Relaxed structures: LiTlSnP2

In LiTlSnP2, every P atom was replaced by As or Sb. Each began in the structure of LiTlSnP2, and the atoms and the lattice relaxed within its symmetry.

LiTlSnAs2 (P-4m2), held on the lattice of LiTlSnP2, relaxed in PBE (Quantum ESPRESSO):
{"group": "P-4m2", "cell": {"a": 4.26, "c": 7.57}, "sites": [["As", "2g", 0, 0.5, 0.7121], ["Li", "1d", 0, 0, 0.5], ["Sn", "1c", 0.5, 0.5, 0.5], ["Tl", "1a", 0, 0, 0]]}
